Relaxed structures: Cmcm V2B3(010) on Pna21 ZnCl2(010)

9 cells of V2B3(010) on 2 of ZnCl2(010), with [001] along [101]; the film is strained by +0.4% and −4.8% in the plane and +0.9% along its normal. The learned potential PET-MAD placed the film on the substrate, for up to three pairs of terminations. DFT then relaxed up to 6 Å on each side of the interface, with the rest of the substrate held and the rest of the film rigid, and the same atoms of each slab alone.

The interface (108 B, 40 Cl, 72 V and 20 Zn atoms), relaxed in r2SCAN+rVV10:
240
Lattice="6.0558 6.3673 0 -6.0558 6.3673 0 0 0 50.4" pbc="T T F"
Cl 0.786 3.21 7.1
Cl 0.786 9.578 7.1
Cl -2.35 5.823 7.623
Cl 3.706 5.823 7.623
Zn -3.478 3.917 7.94
Zn 2.578 3.917 7.94
Cl -2.231 2.721 9.408
Cl -2.231 9.088 9.408
Cl -5.292 6.768 9.483
Cl 0.764 6.768 9.483
Zn -3.014 6.984 9.477
Zn 3.042 6.984 9.477
Cl 0.75 3.685 11.426
Zn 0.004 5.832 11.403
Cl -2.27 5.943 11.368
Cl 3.786 5.943 11.368
Cl 0.75 10.053 11.426
Zn 0.004 12.199 11.403
Zn -0.012 2.644 13.299
Cl -2.284 2.719 13.286
Cl -5.302 6.878 13.279
Cl 0.754 6.878 13.279
Zn -0.012 9.012 13.299
Cl -2.285 9.087 13.286
Cl 0.743 3.648 15.192
Zn -3.039 3.723 15.178
Zn 3.016 3.723 15.178
Cl -2.274 5.857 15.199
Cl 3.781 5.857 15.199
Cl 0.743 10.015 15.192
Cl -2.274 2.673 17.044
Cl -2.274 9.041 17.044
Cl -5.312 6.832 17.051
Cl 0.743 6.832 17.051
Zn -3.039 6.907 17.065
Zn 3.016 6.907 17.065
Zn -0.012 5.828 18.944
Zn -0.012 12.195 18.944
Cl 0.754 3.694 18.964
Cl -2.285 5.903 18.957
Cl 3.771 5.903 18.957
Cl 0.754 10.061 18.964
Zn -0.08 2.639 20.802
Cl -2.344 2.713 20.821
Cl -5.33 6.89 20.811
Cl 0.787 6.889 20.798
Cl -2.254 8.993 20.774
Zn 0.028 9.019 20.847
Zn 2.975 3.776 22.5
Zn -3.052 3.88 22.648
Cl 0.71 3.681 22.663
Cl -2.167 5.939 22.695
Cl 0.722 10.163 22.694
Cl 3.743 5.84 22.779
Cl -2.254 2.718 24.475
Cl 0.927 7.237 24.477
Cl -2.571 9.036 24.538
Cl -5.089 6.809 24.658
Zn 2.63 5.759 24.884
Zn -1.772 5.937 24.972
V 2.332 8.115 26.504
V 0.327 1.645 26.608
V -1.732 3.847 26.573
V 2.378 3.821 26.557
V -3.805 6.023 26.618
V 0.31 6.004 26.578
V -1.746 8.14 26.634
V 4.399 5.993 26.69
V 0.28 10.247 26.691
B 0.322 3.843 27.197
B -1.73 5.994 27.247
B 2.338 5.977 27.259
B -3.742 8.098 27.348
B 0.283 8.135 27.28
B 4.363 8.085 27.285
B -1.71 10.249 27.316
B 2.304 10.254 27.253
B 0.305 12.325 27.385
B -0.7 2.813 28.165
B -2.723 4.924 28.172
B 1.312 4.915 28.151
B -4.741 7.036 28.24
B -0.706 7.036 28.175
B 3.32 7.055 28.174
B -2.728 9.178 28.207
B 1.321 9.168 28.172
B -0.711 11.277 28.249
V 1.308 2.808 29.091
V -0.703 4.918 29.077
V 3.324 4.926 29.089
V -2.722 7.042 29.096
V 1.308 7.045 29.07
V 5.345 7.052 29.11
V -0.704 9.156 29.101
V 3.336 9.177 29.075
V 1.323 11.274 29.11
B -0.707 2.806 29.935
B -2.718 4.917 29.94
B 1.309 4.926 29.929
B -0.701 7.036 29.94
B 3.323 7.053 29.941
B 1.321 9.158 29.942
B -4.743 7.046 29.967
B -2.725 9.171 29.954
B -0.707 11.287 29.973
B 0.3 3.868 30.817
B -1.71 5.978 30.819
B 2.316 5.988 30.815
B -3.732 8.108 30.826
B 0.309 8.098 30.82
B 4.337 8.114 30.818
B -1.719 10.227 30.829
B 2.329 10.221 30.822
B 0.304 12.351 30.831
V 0.304 1.738 31.687
V -1.715 3.86 31.687
V 2.323 3.86 31.687
V -3.733 5.983 31.687
V 0.304 5.983 31.687
V 4.341 5.983 31.687
V -1.715 8.105 31.687
V 2.323 8.105 31.687
V 0.304 10.227 31.687
B 0.304 3.86 32.555
B -1.714 5.983 32.555
B 2.323 5.983 32.555
B -3.733 8.105 32.555
B 0.304 8.105 32.555
B 4.342 8.105 32.555
B -1.714 10.228 32.555
B 2.323 10.228 32.555
B 0.304 12.35 32.555
B -0.705 2.799 33.495
B -2.724 4.921 33.495
B 1.313 4.921 33.495
B -4.742 7.044 33.495
B -0.705 7.044 33.495
B 3.332 7.044 33.495
B -2.724 9.166 33.495
B 1.313 9.166 33.495
B -0.705 11.289 33.495
V 1.314 2.799 34.189
V -0.705 4.921 34.189
V 3.332 4.921 34.189
V -2.724 7.044 34.189
V 1.314 7.044 34.189
V 5.351 7.044 34.189
V -0.705 9.166 34.189
V 3.332 9.166 34.189
V 1.314 11.289 34.189
V -0.704 2.798 35.827
V -2.722 4.921 35.827
V 1.315 4.921 35.827
V -4.741 7.043 35.827
V -0.704 7.043 35.827
V 3.333 7.043 35.827
V -2.722 9.165 35.827
V 1.315 9.165 35.827
V -0.704 11.288 35.827
B 1.315 2.797 36.52
B -0.704 4.92 36.52
B 3.333 4.92 36.52
B -2.723 7.042 36.52
B 1.315 7.042 36.52
B 5.352 7.042 36.52
B -0.704 9.165 36.52
B 3.333 9.165 36.52
B 1.315 11.287 36.52
B 0.304 1.738 37.461
B -1.715 3.86 37.461
B 2.322 3.86 37.461
B -3.733 5.982 37.461
B 0.304 5.982 37.461
B 4.341 5.982 37.461
B -1.715 8.105 37.461
B 2.322 8.105 37.461
B 0.304 10.227 37.461
V 0.304 3.86 38.329
V -1.714 5.983 38.329
V 2.323 5.982 38.329
V -3.733 8.105 38.329
V 0.304 8.105 38.329
V 4.341 8.105 38.329
V -1.714 10.227 38.329
V 2.323 10.227 38.329
V 0.304 12.35 38.329
B 0.305 1.738 39.196
B -1.714 3.86 39.196
B 2.323 3.86 39.196
B -3.733 5.983 39.196
B 0.305 5.983 39.196
B 4.342 5.983 39.196
B -1.714 8.105 39.196
B 2.323 8.105 39.196
B 0.305 10.228 39.196
B 1.314 2.799 40.062
B -0.705 4.921 40.062
B 3.332 4.921 40.062
B -2.723 7.044 40.062
B 1.314 7.044 40.062
B 5.351 7.044 40.062
B -0.705 9.166 40.062
B 3.332 9.166 40.062
B 1.314 11.289 40.062
V -0.705 2.799 40.892
V -2.724 4.922 40.892
V 1.313 4.922 40.892
V -4.742 7.044 40.892
V -0.705 7.044 40.892
V 3.332 7.044 40.892
V -2.724 9.167 40.892
V 1.313 9.166 40.892
V -0.705 11.289 40.892
B 1.315 2.798 41.804
B -0.704 4.921 41.804
B 3.333 4.921 41.804
B -2.723 7.043 41.804
B 1.314 7.043 41.804
B 5.352 7.043 41.804
B -0.704 9.166 41.804
B 3.333 9.165 41.804
B 1.314 11.288 41.804
B 0.306 1.734 42.766
B -1.713 3.856 42.766
B 2.324 3.856 42.766
B -3.732 5.979 42.766
B 0.306 5.979 42.766
B 4.343 5.979 42.766
B -1.713 8.101 42.766
B 2.324 8.101 42.766
B 0.306 10.224 42.766
V 0.306 3.859 43.322
V -1.713 5.982 43.322
V 2.324 5.982 43.322
V -3.731 8.104 43.322
V 0.306 8.104 43.322
V 4.343 8.104 43.322
V -1.713 10.227 43.322
V 2.324 10.226 43.322
V 0.306 12.349 43.322

The strained slab of Cmcm V2B3(010) alone (108 B and 72 V atoms), relaxed in r2SCAN+rVV10:
180
Lattice="6.0558 6.3673 0 -6.0558 6.3673 0 0 0 30.24" pbc="T T F"
V 0.307 1.746 6.756
V -1.711 3.868 6.756
V 2.326 3.868 6.756
V -3.73 5.99 6.756
V 0.307 5.99 6.756
V 4.345 5.99 6.756
V -1.711 8.113 6.756
V 2.326 8.113 6.756
V 0.307 10.235 6.756
B 0.308 3.868 7.359
B -1.711 5.99 7.359
B 2.326 5.99 7.359
B -3.73 8.113 7.359
B 0.308 8.113 7.359
B 4.345 8.113 7.359
B -1.711 10.235 7.359
B 2.326 10.235 7.359
B 0.308 12.358 7.359
B -0.702 2.807 8.293
B -2.72 4.929 8.294
B 1.317 4.929 8.294
B -4.739 7.052 8.293
B -0.702 7.052 8.294
B 3.335 7.051 8.293
B -2.72 9.174 8.293
B 1.317 9.174 8.294
B -0.702 11.296 8.294
V 1.317 2.807 9.2
V -0.702 4.929 9.2
V 3.336 4.929 9.2
V -2.72 7.051 9.2
V 1.317 7.051 9.2
V 5.354 7.051 9.2
V -0.702 9.174 9.2
V 3.336 9.174 9.2
V 1.317 11.296 9.2
B -0.702 2.807 10.055
B -2.72 4.929 10.055
B 1.317 4.929 10.055
B -4.739 7.051 10.055
B -0.702 7.051 10.055
B 3.335 7.051 10.055
B -2.72 9.174 10.055
B 1.317 9.174 10.055
B -0.702 11.296 10.055
B 0.308 3.868 10.927
B -1.711 5.99 10.927
B 2.326 5.99 10.927
B -3.73 8.113 10.927
B 0.308 8.113 10.927
B 4.345 8.113 10.927
B -1.711 10.235 10.927
B 2.326 10.235 10.927
B 0.308 12.358 10.927
V 0.307 1.745 11.797
V -1.711 3.868 11.797
V 2.326 3.868 11.797
V -3.73 5.99 11.797
V 0.307 5.99 11.797
V 4.345 5.99 11.797
V -1.711 8.113 11.797
V 2.326 8.113 11.797
V 0.307 10.235 11.797
B 0.308 3.868 12.665
B -1.711 5.99 12.665
B 2.326 5.99 12.665
B -3.729 8.113 12.665
B 0.308 8.113 12.665
B 4.345 8.113 12.665
B -1.711 10.235 12.665
B 2.326 10.235 12.665
B 0.308 12.358 12.665
B -0.702 2.807 13.605
B -2.72 4.929 13.605
B 1.317 4.929 13.605
B -4.739 7.052 13.605
B -0.702 7.052 13.605
B 3.336 7.052 13.605
B -2.72 9.174 13.605
B 1.317 9.174 13.605
B -0.702 11.296 13.605
V 1.317 2.807 14.298
V -0.702 4.929 14.298
V 3.336 4.929 14.298
V -2.72 7.052 14.298
V 1.317 7.052 14.298
V 5.354 7.051 14.298
V -0.702 9.174 14.298
V 3.336 9.174 14.298
V 1.317 11.296 14.298
V -0.7 2.806 15.937
V -2.719 4.928 15.937
V 1.318 4.928 15.937
V -4.737 7.051 15.937
V -0.7 7.051 15.937
V 3.337 7.051 15.937
V -2.719 9.173 15.937
V 1.318 9.173 15.937
V -0.7 11.296 15.937
B 1.318 2.805 16.63
B -0.7 4.927 16.63
B 3.337 4.927 16.63
B -2.719 7.05 16.63
B 1.318 7.05 16.63
B 5.355 7.05 16.63
B -0.7 9.172 16.63
B 3.337 9.172 16.63
B 1.318 11.295 16.63
B 0.307 1.745 17.57
B -1.711 3.868 17.57
B 2.326 3.868 17.57
B -3.73 5.99 17.57
B 0.307 5.99 17.57
B 4.345 5.99 17.57
B -1.711 8.113 17.57
B 2.326 8.113 17.57
B 0.307 10.235 17.57
V 0.308 3.868 18.438
V -1.711 5.99 18.438
V 2.326 5.99 18.438
V -3.729 8.113 18.438
V 0.308 8.113 18.438
V 4.345 8.113 18.438
V -1.711 10.235 18.438
V 2.326 10.235 18.438
V 0.308 12.358 18.438
B 0.308 1.746 19.305
B -1.71 3.868 19.305
B 2.327 3.868 19.305
B -3.729 5.99 19.305
B 0.308 5.99 19.305
B 4.345 5.99 19.305
B -1.711 8.113 19.305
B 2.327 8.113 19.305
B 0.308 10.235 19.305
B 1.317 2.807 20.171
B -0.701 4.929 20.171
B 3.336 4.929 20.171
B -2.72 7.052 20.171
B 1.317 7.052 20.171
B 5.355 7.051 20.171
B -0.701 9.174 20.171
B 3.336 9.174 20.171
B 1.317 11.296 20.171
V -0.702 2.807 21.002
V -2.72 4.929 21.002
V 1.317 4.929 21.002
V -4.739 7.052 21.002
V -0.702 7.052 21.002
V 3.336 7.052 21.002
V -2.72 9.174 21.002
V 1.317 9.174 21.002
V -0.702 11.297 21.002
B 1.318 2.806 21.914
B -0.701 4.928 21.914
B 3.337 4.928 21.914
B -2.719 7.051 21.914
B 1.318 7.051 21.914
B 5.355 7.051 21.914
B -0.701 9.173 21.914
B 3.337 9.173 21.914
B 1.318 11.296 21.914
B 0.309 1.742 22.876
B -1.71 3.864 22.876
B 2.328 3.864 22.876
B -3.728 5.986 22.876
B 0.309 5.986 22.876
B 4.346 5.986 22.876
B -1.71 8.109 22.876
B 2.328 8.109 22.876
B 0.309 10.231 22.876
V 0.309 3.867 23.432
V -1.709 5.989 23.432
V 2.328 5.989 23.432
V -3.728 8.112 23.432
V 0.309 8.112 23.432
V 4.347 8.112 23.432
V -1.709 10.234 23.432
V 2.328 10.234 23.432
V 0.309 12.357 23.432

The interface (108 B, 40 Cl, 72 V and 20 Zn atoms), relaxed in r2SCAN+rVV10:
240
Lattice="6.0558 6.3673 0 -6.0558 6.3673 0 0 0 50.4" pbc="T T F"
Cl -2.131 2.832 7.208
Cl -2.131 9.199 7.208
Cl -5.19 6.831 7.448
Cl 0.866 6.831 7.448
Zn -3.108 7.508 7.975
Zn 2.947 7.508 7.975
Zn 0.008 5.844 9.31
Cl -2.261 5.902 9.315
Cl 3.794 5.902 9.315
Zn 0.008 12.212 9.31
Cl 0.779 3.71 9.406
Cl 0.779 10.078 9.406
Cl -5.291 6.892 11.198
Cl 0.765 6.892 11.198
Cl -2.277 2.723 11.257
Zn 0.001 2.659 11.261
Zn 0.001 9.026 11.261
Cl -2.277 9.091 11.257
Cl 0.743 3.648 13.165
Zn -3.039 3.723 13.152
Zn 3.016 3.723 13.152
Cl -2.274 5.857 13.172
Cl 3.781 5.857 13.172
Cl 0.743 10.015 13.165
Cl -2.274 2.673 15.018
Cl -5.312 6.832 15.025
Cl 0.743 6.832 15.025
Zn -3.039 6.907 15.038
Zn 3.016 6.907 15.038
Cl -2.274 9.041 15.018
Cl 0.754 3.694 16.938
Zn -0.012 5.828 16.917
Cl -2.285 5.903 16.931
Cl 3.771 5.903 16.931
Cl 0.754 10.061 16.938
Zn -0.012 12.195 16.917
Zn -0.012 2.644 18.804
Cl -2.284 2.719 18.79
Cl -5.302 6.878 18.783
Cl 0.754 6.878 18.783
Zn -0.012 9.012 18.804
Cl -2.285 9.087 18.79
Cl 0.709 3.665 20.694
Zn 2.978 3.723 20.667
Zn -3.037 3.763 20.668
Cl -2.337 5.903 20.71
Cl 3.707 5.868 20.685
Cl 0.742 10.017 20.686
Cl -5.512 6.753 22.428
Zn 2.727 7 22.372
Cl -2.275 2.632 22.508
Cl 0.509 6.863 22.529
Zn -3.295 6.987 22.486
Cl -2.361 9.055 22.56
Cl 0.992 9.938 24.306
Cl -2.474 5.905 24.355
Cl 3.227 5.948 24.419
Zn 0.162 12.102 24.513
Cl 0.86 3.549 24.556
Zn 0.296 7.006 24.853
V -3.775 4.914 26.385
V 2.196 2.798 26.499
V 0.301 4.829 26.514
V 4.308 4.976 26.479
V -1.763 6.987 26.487
V 2.323 6.956 26.517
V 0.279 9.135 26.466
V 0.266 0.683 26.595
V -1.71 2.754 26.573
B 2.316 9.101 27.144
B -1.778 9.159 27.088
B -1.737 4.868 27.165
B 2.299 4.875 27.234
B -3.778 7.033 27.158
B 0.273 6.997 27.156
B 4.313 7.033 27.209
B 0.265 11.273 27.192
B 0.257 2.755 27.299
B -2.766 3.827 28.06
B 1.279 3.832 28.129
B -4.76 5.948 28.074
B -0.745 5.954 28.073
B 3.307 5.952 28.105
B -2.755 8.088 28.059
B 1.275 8.071 28.062
B -0.748 10.185 28.053
B -0.756 1.705 28.152
V 1.287 1.702 29.009
V -0.751 3.846 29.005
V 3.302 3.826 28.989
V 5.321 5.947 28.995
V -2.753 5.957 28.973
V 1.278 5.958 28.987
V -0.744 8.081 28.971
V 3.286 8.08 28.996
V 1.277 10.188 28.961
B -2.769 3.838 29.834
B -4.768 5.945 29.838
B -0.745 5.96 29.838
B -2.753 8.074 29.832
B 1.271 8.081 29.833
B -0.74 10.193 29.828
B -0.744 1.707 29.872
B 1.279 3.831 29.861
B 3.299 5.952 29.85
B 0.268 2.773 30.727
B -1.757 4.9 30.716
B 2.289 4.893 30.722
B -3.761 7.009 30.716
B 0.266 7.019 30.714
B 4.304 7.01 30.726
B -1.745 9.132 30.714
B 2.281 9.143 30.714
B 0.273 11.252 30.711
V 0.268 0.647 31.583
V -1.75 2.77 31.583
V 2.287 2.769 31.583
V -3.769 4.892 31.583
V 0.268 4.892 31.583
V 4.306 4.892 31.583
V -1.75 7.014 31.583
V 2.287 7.014 31.583
V 0.268 9.137 31.583
B 0.269 2.77 32.451
B -1.75 4.892 32.451
B 2.287 4.892 32.451
B -3.768 7.015 32.451
B 0.269 7.015 32.451
B 4.306 7.015 32.451
B -1.75 9.137 32.451
B 2.287 9.137 32.451
B 0.269 11.259 32.451
B -0.741 1.708 33.391
B -2.759 3.831 33.391
B 1.278 3.831 33.391
B -4.778 5.953 33.391
B -0.741 5.953 33.391
B 3.296 5.953 33.391
B -2.759 8.076 33.391
B 1.278 8.076 33.391
B -0.741 10.198 33.391
V 1.278 1.708 34.085
V -0.741 3.831 34.085
V 3.296 3.831 34.085
V -2.759 5.953 34.085
V 1.278 5.953 34.085
V 5.315 5.953 34.085
V -0.741 8.076 34.085
V 3.296 8.076 34.085
V 1.278 10.198 34.085
V -0.739 1.708 35.723
V -2.758 3.83 35.723
V 1.279 3.83 35.723
V -4.777 5.952 35.723
V -0.739 5.952 35.723
V 3.298 5.952 35.723
V -2.758 8.075 35.723
V 1.279 8.075 35.723
V -0.739 10.197 35.723
B 1.279 1.707 36.416
B -0.74 3.829 36.416
B 3.298 3.829 36.416
B -2.758 5.952 36.416
B 1.279 5.952 36.416
B 5.316 5.952 36.416
B -0.74 8.074 36.416
B 3.298 8.074 36.416
B 1.279 10.196 36.416
B 0.268 0.647 37.357
B -1.75 2.769 37.357
B 2.287 2.769 37.357
B -3.769 4.892 37.357
B 0.268 4.892 37.357
B 4.305 4.892 37.357
B -1.75 7.014 37.357
B 2.287 7.014 37.357
B 0.268 9.137 37.357
V 0.269 2.769 38.225
V -1.75 4.892 38.225
V 2.287 4.892 38.225
V -3.769 7.014 38.225
V 0.269 7.014 38.225
V 4.306 7.014 38.225
V -1.75 9.137 38.225
V 2.287 9.137 38.225
V 0.269 11.259 38.225
B 0.269 0.647 39.092
B -1.75 2.77 39.092
B 2.288 2.77 39.092
B -3.768 4.892 39.092
B 0.269 4.892 39.092
B 4.306 4.892 39.092
B -1.75 7.015 39.092
B 2.288 7.015 39.092
B 0.269 9.137 39.092
B 1.278 1.708 39.958
B -0.74 3.831 39.958
B 3.297 3.831 39.958
B -2.759 5.953 39.958
B 1.278 5.953 39.958
B 5.316 5.953 39.958
B -0.74 8.076 39.958
B 3.297 8.076 39.958
B 1.278 10.198 39.958
V -0.741 1.709 40.788
V -2.759 3.831 40.788
V 1.278 3.831 40.788
V -4.778 5.954 40.788
V -0.741 5.954 40.788
V 3.296 5.954 40.788
V -2.759 8.076 40.788
V 1.278 8.076 40.788
V -0.741 10.198 40.788
B 1.279 1.708 41.7
B -0.74 3.83 41.7
B 3.297 3.83 41.7
B -2.758 5.953 41.7
B 1.279 5.952 41.7
B 5.316 5.953 41.7
B -0.74 8.075 41.7
B 3.297 8.075 41.7
B 1.279 10.197 41.7
B 0.27 0.643 42.662
B -1.749 2.766 42.662
B 2.289 2.766 42.662
B -3.767 4.888 42.662
B 0.27 4.888 42.662
B 4.307 4.888 42.662
B -1.749 7.011 42.662
B 2.289 7.011 42.662
B 0.27 9.133 42.662
V 0.27 2.769 43.219
V -1.748 4.891 43.219
V 2.289 4.891 43.219
V -3.767 7.014 43.219
V 0.27 7.014 43.219
V 4.308 7.014 43.219
V -1.748 9.136 43.219
V 2.289 9.136 43.219
V 0.27 11.258 43.219
